Relaxed surfaces of SP7Sn8 (Fm-3m)

Miller indices refer to the conventional cell with roughly a = 11.2 Å. A slab's termination, or an adsorbate's site, needn't be the most stable one. Unless it was free, the lattice is the bulk crystal's, which may come from another functional.

A (100) slab (14 P, 2 S and 16 Sn atoms), relaxed in r2SCAN with the first 16 atoms held:
32
Lattice="7.8906 0 0 0 7.8906 0 0 0 22.6962" pbc="T T F"
S 0 0 9.977
P 3.945 0 9.977
Sn 2.006 2.006 9.977
Sn 5.885 2.006 9.977
P 0 3.945 9.977
P 3.945 3.945 9.977
Sn 2.006 5.885 9.977
Sn 5.885 5.885 9.977
Sn 3.945 3.945 12.72
Sn 0 0 12.813
Sn 3.945 0 12.766
P 1.973 1.973 12.766
P 5.918 1.973 12.766
Sn 0 3.945 12.766
P 1.973 5.918 12.766
P 5.918 5.918 12.766
P 1.953 1.953 7.226
P 5.938 1.953 7.226
P 1.953 5.938 7.226
P 5.938 5.938 7.226
Sn 0 0 7.317
Sn 3.945 0 7.333
Sn 0 3.945 7.333
Sn 3.945 3.945 7.309
Sn 1.943 1.943 15.414
Sn 5.947 1.943 15.414
Sn 1.943 5.947 15.414
Sn 5.947 5.947 15.414
P 0 0 15.542
P 3.945 0 15.511
P 0 3.945 15.511
S 3.945 3.945 15.581

A (311) slab (28 P, 4 S and 32 Sn atoms), relaxed in r2SCAN with the first 24 atoms held:
64
Lattice="7.8906 0 0 -3.9453 13.0852 0 0 0 28.5795" pbc="T T F"
P 1.973 4.163 12.187
P 5.918 4.163 12.187
P 0 10.706 12.187
P 3.945 10.706 12.187
Sn 3.945 5.948 13.028
Sn -2.006 12.46 13.014
Sn 2.006 12.46 13.014
Sn 0 5.928 13.07
P 0 1.19 13.869
S 3.945 1.19 13.869
P -1.973 7.732 13.869
P 1.973 7.732 13.869
Sn 1.94 3.004 14.724
Sn 5.951 3.004 14.724
Sn 0 9.516 14.71
Sn 3.945 9.536 14.668
P 0 4.758 15.551
P 3.945 4.758 15.551
P -1.973 11.301 15.551
P 1.973 11.301 15.551
Sn 0 0 16.393
Sn -1.94 6.513 16.378
Sn 1.94 6.513 16.378
Sn 0 13.065 16.435
P 3.948 0.096 7.271
S 0.003 0.082 7.372
Sn 1.994 1.578 8.19
Sn 5.902 1.578 8.19
P 0.001 3.538 8.84
P 3.946 3.582 8.81
P -1.999 10.12 8.855
P 2 10.121 8.857
Sn 0 11.628 9.36
Sn 3.947 11.678 9.51
Sn 2.043 5.23 9.72
Sn 5.853 5.232 9.72
P 1.932 0.687 10.641
P 5.963 0.688 10.642
P 3.944 7.114 10.639
S -0.002 7.17 10.611
Sn 3.946 2.408 11.184
Sn -1.991 8.96 11.176
Sn 1.995 8.961 11.178
Sn 0.002 2.394 11.276
P 1.976 1.685 17.219
P 5.913 1.684 17.22
P 0.001 8.351 17.273
S 3.947 8.366 17.385
Sn 0 3.672 18.025
Sn 3.945 3.669 18.008
Sn -1.912 10.154 18.143
Sn 1.915 10.153 18.144
P 1.978 5.422 18.783
P 5.91 5.421 18.783
P 0.001 12.1 19.046
P 3.947 12.06 19.007
Sn 1.952 0.705 19.696
Sn 5.94 0.704 19.696
Sn 0.003 7.177 19.689
Sn 3.947 7.154 19.763
P -1.975 9.131 20.579
P 1.973 9.128 20.58
Sn 0 10.719 21.39
Sn 3.944 10.734 21.368

A (111) slab (14 P, 2 S and 16 Sn atoms), relaxed in r2SCAN with the first 16 atoms held:
32
Lattice="7.8906 0 0 -3.9453 6.8335 0 0 0 25.5547" pbc="T T F"
P 0 2.278 10.361
P 3.945 2.278 10.361
P -1.973 5.695 10.361
P 1.973 5.695 10.361
Sn 3.945 0.038 11.945
Sn 2.006 3.398 11.945
Sn 5.885 3.398 11.945
Sn 0 0 11.972
P 1.973 1.139 13.583
P 5.918 1.139 13.583
S 0 4.556 13.583
P 3.945 4.556 13.583
Sn 0 2.24 15.22
Sn 3.945 2.278 15.193
Sn -2.006 5.714 15.22
Sn 2.006 5.714 15.22
P -1.971 3.418 7.27
P 1.971 3.418 7.27
P 0 6.832 7.27
S 0 0 7.37
Sn 2.016 1.164 8.543
Sn 5.874 1.164 8.543
Sn 3.945 4.505 8.543
Sn 0 4.556 8.48
P 0 0 17.024
P -1.963 3.422 17.002
P 1.963 3.422 17.002
P 0 6.823 17.002
Sn 1.987 1.147 18.454
Sn 5.904 1.147 18.454
Sn 3.945 4.539 18.454
Sn 0 4.556 18.469

A (210) slab (35 P, 5 S and 40 Sn atoms), relaxed in r2SCAN with the first 24 atoms held:
80
Lattice="11.1591 0 0 -5.5795 12.4762 0 0 0 26.7772" pbc="T T F"
P 0 3.743 12.13
Sn 2.79 3.743 12.13
P 5.58 3.743 12.13
Sn 8.369 3.743 12.13
Sn 5.58 9.939 12.11
P -2.79 9.981 12.13
P 2.79 9.981 12.13
Sn 0 10.023 12.151
Sn 5.58 6.259 13.336
S 0 0 13.378
Sn 2.837 0 13.378
P 5.58 0 13.378
Sn 8.322 0 13.378
P -2.79 6.238 13.378
Sn 0 6.217 13.42
P 2.79 6.238 13.378
Sn 0 2.537 14.647
P 2.79 2.495 14.626
Sn 5.58 2.453 14.605
P 8.369 2.495 14.626
Sn -2.79 8.733 14.626
P 0 8.733 14.626
Sn 2.79 8.733 14.626
P 5.58 8.733 14.626
P 5.58 6.221 7.236
Sn -2.791 6.32 7.304
P 0 6.265 7.307
Sn 2.791 6.32 7.304
P 0 2.431 8.363
Sn 2.746 2.517 8.382
Sn 8.413 2.517 8.382
S 5.58 2.503 8.544
Sn 5.58 8.549 8.473
Sn 0 8.597 8.507
P -2.768 8.722 8.476
P 2.768 8.722 8.476
Sn 0 4.742 9.453
Sn 5.58 4.895 9.519
P 2.791 4.963 9.61
P 8.368 4.963 9.61
P 0 11.206 9.744
Sn -2.793 11.149 9.754
Sn 2.793 11.149 9.754
P 5.58 11.231 9.785
Sn 0 1.266 10.664
Sn 5.58 1.219 10.805
P 2.789 1.291 10.807
P 8.37 1.291 10.807
Sn -2.848 7.517 10.879
Sn 2.848 7.517 10.879
P 5.58 7.504 10.932
S 0 7.565 10.942
P -2.777 11.17 15.799
Sn 0 11.249 15.796
P 2.777 11.17 15.799
S 5.58 4.874 15.892
P 0 4.967 15.893
Sn 5.58 11.187 15.935
Sn 2.734 5.055 15.971
Sn 8.425 5.055 15.971
P -2.805 7.522 16.974
Sn 0 7.525 17.036
P 2.805 7.522 16.974
P 0 1.283 17.098
P 5.58 1.275 17.123
Sn 5.58 7.663 17.099
Sn 2.79 1.468 17.293
Sn 8.369 1.468 17.293
Sn 0 3.718 18.291
Sn 5.58 3.723 18.292
P 2.803 3.87 18.283
P 8.356 3.87 18.283
Sn -2.843 10.237 18.271
Sn 2.843 10.237 18.271
P 5.58 9.999 18.408
S 0 10.056 18.412
P 2.791 0.078 19.52
P 8.368 0.078 19.52
Sn 0 12.458 19.466
Sn 5.58 12.467 19.451
